Relaxed structures from a DFT study of interstitial F in SiO2 (P3221)

They can include metastable forms, forms that only their symmetry keeps from distorting, and reference structures, such as a clean host or a free molecule. Many lattices were held, and may come from another functional. Learned potentials proposed many of the starting structures, and made any amorphous part.

A supercell with the defect (1 F, 48 O and 24 Si atoms, charge -1), relaxed in r2SCAN:
73
Lattice="0 -8.5203 -5.416 0 8.5203 -5.416 9.8384 0 -5.416" pbc="T T T"
O 8.374 0.587 -13.671
O 6.307 -1.13 -13.256
O 8.747 3.12 -13.254
Si 9.704 -4.284 -12.642
Si 7.272 0.006 -12.645
Si 9.662 4.28 -12.634
O 6.358 1.209 -12.073
O 8.755 -3.146 -12
O 8.732 5.416 -11.985
O 3.292 -0.701 -11.555
O 5.624 3.662 -11.471
O 8.085 -0.659 -11.412
Si 3.821 -2.058 -10.856
Si 6.232 2.29 -10.883
Si 8.715 6.6 -10.88
Si 8.634 -2.047 -10.818
O 7.791 -6.058 -10.174
O 5.235 -1.729 -10.157
O 2.829 2.545 -10.169
O 7.67 2.597 -10.218
O 7.659 -2.598 -9.653
O 2.775 -2.529 -9.71
O 5.258 1.694 -9.744
O 7.703 6.154 -9.708
O 5.141 -6.358 -9.562
O 0.412 1.799 -9.587
Si 8.663 1.995 -9.09
Si 8.753 -6.544 -8.993
Si 1.33 -2.258 -9.047
Si 6.21 -2.302 -9.003
Si 3.847 2 -9.029
Si 6.257 6.273 -9.005
O 8.141 0.572 -8.557
O 5.598 -3.652 -8.376
O 0.781 -3.626 -8.39
O 3.3 0.612 -8.406
O 5.88 4.86 -8.32
O 1.438 -1.144 -7.877
O 3.983 3.102 -7.872
O 8.816 3.066 -7.888
O 6.333 -1.203 -7.83
O 3.628 -5.35 -7.748
Si 7.258 0.02 -7.309
Si 4.663 -4.241 -7.201
Si 2.358 0.018 -7.238
Si 4.987 4.159 -7.148
O 6.35 1.245 -6.819
O 3.754 -3.064 -6.584
O 1.422 1.185 -6.637
O 1.43 -7.396 -6.507
O 3.994 5.303 -6.537
O 8.327 -0.565 -6.233
O 0.814 -4.885 -6.061
O 0.777 3.678 -6.065
O 3.264 -0.571 -6.03
O 5.892 3.494 -6.034
Si 1.286 2.279 -5.456
Si 1.366 -6.241 -5.378
Si 3.733 -1.982 -5.391
Si 6.305 1.977 -5.306
O 0.251 -1.758 -4.77
O 0.338 6.785 -4.795
O 5.176 -1.885 -4.723
F 6.496 0.402 -4.657
O 2.683 2.561 -4.739
O 0.258 1.72 -4.353
O 2.707 -2.464 -4.248
Si 1.257 -2.23 -3.605
Si 3.688 2.112 -3.562
O 0.757 -3.617 -2.964
O 3.224 0.667 -2.981
O 1.337 -1.098 -2.456
Si 2.33 0 -1.812

A supercell with the defect (1 F, 48 O and 24 Si atoms, charge -1), relaxed in HSE06:
73
Lattice="0 -8.5203 -5.416 0 8.5203 -5.416 9.8384 0 -5.416" pbc="T T T"
O 8.373 0.605 -13.665
O 6.322 -1.124 -13.258
O 8.756 3.133 -13.268
Si 9.71 -4.285 -12.642
Si 7.282 0.008 -12.644
Si 9.67 4.28 -12.633
O 6.367 1.198 -12.059
O 8.764 -3.157 -11.99
O 8.741 5.405 -11.973
O 3.294 -0.716 -11.566
O 5.636 3.651 -11.48
O 8.102 -0.667 -11.426
Si 3.813 -2.066 -10.856
Si 6.229 2.282 -10.879
Si 8.707 6.591 -10.877
Si 8.634 -2.053 -10.821
O 7.778 -6.047 -10.168
O 2.814 2.547 -10.156
O 7.655 2.592 -10.201
O 5.217 -1.733 -10.146
O 5.24 1.694 -9.755
O 7.645 -2.593 -9.668
O 2.756 -2.527 -9.721
O 7.687 6.146 -9.717
O 5.126 -6.362 -9.589
O 0.396 1.799 -9.603
Si 8.661 1.996 -9.087
Si 8.746 -6.533 -8.998
Si 1.323 -2.251 -9.046
Si 6.205 -2.298 -9.006
Si 3.841 2.006 -9.029
Si 6.253 6.279 -9.001
O 8.15 0.577 -8.545
O 0.781 -3.613 -8.381
O 5.609 -3.645 -8.369
O 3.302 0.624 -8.397
O 5.876 4.874 -8.31
O 1.445 -1.135 -7.885
O 3.989 3.11 -7.881
O 8.829 3.071 -7.897
O 3.646 -5.345 -7.754
O 6.337 -1.195 -7.842
Si 7.261 0.018 -7.309
Si 4.678 -4.243 -7.2
Si 2.364 0.017 -7.237
Si 4.988 4.16 -7.148
O 6.357 1.24 -6.817
O 3.773 -3.073 -6.573
O 1.432 1.175 -6.625
O 1.443 -7.405 -6.499
O 3.995 5.29 -6.524
O 8.32 -0.581 -6.237
O 0.821 -4.897 -6.073
O 0.782 3.665 -6.075
O 3.269 -0.585 -6.04
O 5.895 3.485 -6.047
Si 1.281 2.272 -5.454
Si 1.363 -6.247 -5.38
Si 3.733 -1.987 -5.39
Si 6.305 1.976 -5.312
O 0.24 -1.762 -4.76
O 0.319 6.788 -4.781
O 5.162 -1.875 -4.703
F 6.505 0.416 -4.654
O 2.663 2.56 -4.718
O 0.241 1.716 -4.367
O 2.695 -2.469 -4.262
Si 1.256 -2.225 -3.606
Si 3.688 2.116 -3.563
O 3.238 0.675 -2.969
O 0.764 -3.603 -2.949
O 1.35 -1.086 -2.472
Si 2.341 0.001 -1.814

A supercell with the defect (1 F, 48 O and 24 Si atoms, charge -1), relaxed in PBEsol:
73
Lattice="0 -8.5203 -5.416 0 8.5203 -5.416 9.8384 0 -5.416" pbc="T T T"
O 8.376 0.558 -13.686
O 6.283 -1.139 -13.248
O 8.731 3.098 -13.23
Si 9.695 -4.284 -12.641
Si 7.261 0.003 -12.648
Si 9.654 4.275 -12.633
O 6.343 1.221 -12.094
O 8.735 -3.134 -12.016
O 8.713 5.423 -12
O 3.285 -0.674 -11.532
O 5.615 3.679 -11.459
O 8.073 -0.644 -11.395
Si 3.828 -2.045 -10.855
Si 6.236 2.297 -10.886
Si 8.724 6.607 -10.883
Si 8.634 -2.042 -10.815
O 7.807 -6.051 -10.187
O 5.257 -1.709 -10.169
O 2.846 2.55 -10.187
O 7.691 2.61 -10.238
O 2.799 -2.541 -9.693
O 5.278 1.685 -9.729
O 7.728 6.15 -9.691
O 7.676 -2.608 -9.631
O 0.431 1.79 -9.569
O 5.176 -6.352 -9.51
Si 8.668 1.991 -9.093
Si 8.756 -6.554 -8.992
Si 1.338 -2.267 -9.048
Si 6.212 -2.301 -8.996
Si 3.852 1.994 -9.03
Si 6.263 6.262 -9.009
O 8.137 0.555 -8.579
O 5.585 -3.661 -8.388
O 0.778 -3.646 -8.406
O 3.302 0.592 -8.419
O 5.888 4.835 -8.333
O 1.423 -1.157 -7.861
O 3.961 3.096 -7.859
O 8.799 3.054 -7.872
O 6.319 -1.208 -7.804
O 3.596 -5.358 -7.733
Si 7.255 0.028 -7.306
Si 4.645 -4.241 -7.202
Si 2.35 0.018 -7.238
Si 4.978 4.161 -7.147
O 6.349 1.277 -6.84
O 1.402 1.196 -6.657
O 3.722 -3.055 -6.6
O 3.984 5.327 -6.561
O 1.403 -7.381 -6.527
O 8.344 -0.543 -6.23
O 0.81 -4.861 -6.041
O 3.258 -0.552 -6.011
O 5.874 3.508 -6.005
O 0.783 3.701 -6.049
Si 1.297 2.286 -5.458
Si 1.367 -6.234 -5.378
Si 3.732 -1.979 -5.391
Si 6.308 1.982 -5.303
O 5.197 -1.893 -4.75
O 0.268 -1.748 -4.788
O 2.721 2.561 -4.772
O 0.364 6.791 -4.816
F 6.49 0.392 -4.683
O 0.284 1.718 -4.332
O 2.726 -2.473 -4.223
Si 1.257 -2.239 -3.603
Si 3.696 2.106 -3.558
O 0.748 -3.642 -2.985
O 3.216 0.648 -2.998
O 1.317 -1.114 -2.435
Si 2.317 0.002 -1.812

A supercell with the defect (1 F, 48 O and 24 Si atoms, charge -1), relaxed in RPBE:
73
Lattice="0 -8.5203 -5.416 0 8.5203 -5.416 9.8384 0 -5.416" pbc="T T T"
O 8.369 0.54 -13.698
O 6.271 -1.158 -13.237
O 8.72 3.089 -13.225
Si 9.686 -4.281 -12.641
Si 7.252 -0.004 -12.645
Si 9.65 4.272 -12.634
O 6.323 1.218 -12.099
O 8.721 -3.123 -12.026
O 8.702 5.427 -12.01
O 3.286 -0.643 -11.51
O 5.615 3.69 -11.45
O 8.078 -0.628 -11.383
Si 3.83 -2.033 -10.857
Si 6.237 2.298 -10.885
Si 8.729 6.609 -10.882
Si 8.643 -2.035 -10.812
O 7.706 2.61 -10.251
O 7.816 -6.051 -10.2
O 5.274 -1.707 -10.184
O 2.853 2.551 -10.198
O 2.813 -2.546 -9.681
O 5.287 1.681 -9.716
O 7.75 6.136 -9.674
O 7.696 -2.608 -9.614
O 0.438 1.774 -9.567
O 5.197 -6.321 -9.477
Si 8.675 1.986 -9.091
Si 8.756 -6.563 -8.995
Si 1.341 -2.272 -9.046
Si 6.218 -2.299 -8.993
Si 3.847 1.986 -9.028
Si 6.269 6.244 -9.009
O 8.144 0.541 -8.587
O 0.774 -3.663 -8.422
O 5.592 -3.666 -8.389
O 3.301 0.572 -8.426
O 5.882 4.808 -8.349
O 8.783 3.049 -7.859
O 1.41 -1.17 -7.842
O 6.301 -1.201 -7.795
O 3.929 3.088 -7.845
O 3.576 -5.357 -7.724
Si 7.25 0.036 -7.305
Si 4.639 -4.239 -7.202
Si 2.345 0.013 -7.232
Si 4.956 4.166 -7.151
O 6.347 1.302 -6.857
O 1.387 1.196 -6.662
O 1.387 -7.366 -6.553
O 3.704 -3.047 -6.613
O 3.957 5.349 -6.587
O 8.345 -0.53 -6.22
O 0.804 -4.842 -6.027
O 3.263 -0.538 -5.994
O 5.858 3.538 -5.994
O 0.786 3.712 -6.04
Si 1.305 2.29 -5.456
Si 1.365 -6.23 -5.384
Si 3.739 -1.979 -5.39
Si 6.3 1.999 -5.305
O 5.219 -1.911 -4.772
O 0.292 -1.743 -4.801
O 2.746 2.564 -4.792
O 0.381 6.801 -4.826
F 6.444 0.389 -4.701
O 0.307 1.716 -4.311
O 2.751 -2.488 -4.205
Si 1.269 -2.247 -3.603
Si 3.703 2.109 -3.556
O 0.752 -3.66 -2.995
O 3.231 0.635 -3.009
O 1.317 -1.124 -2.426
Si 2.318 0.007 -1.814
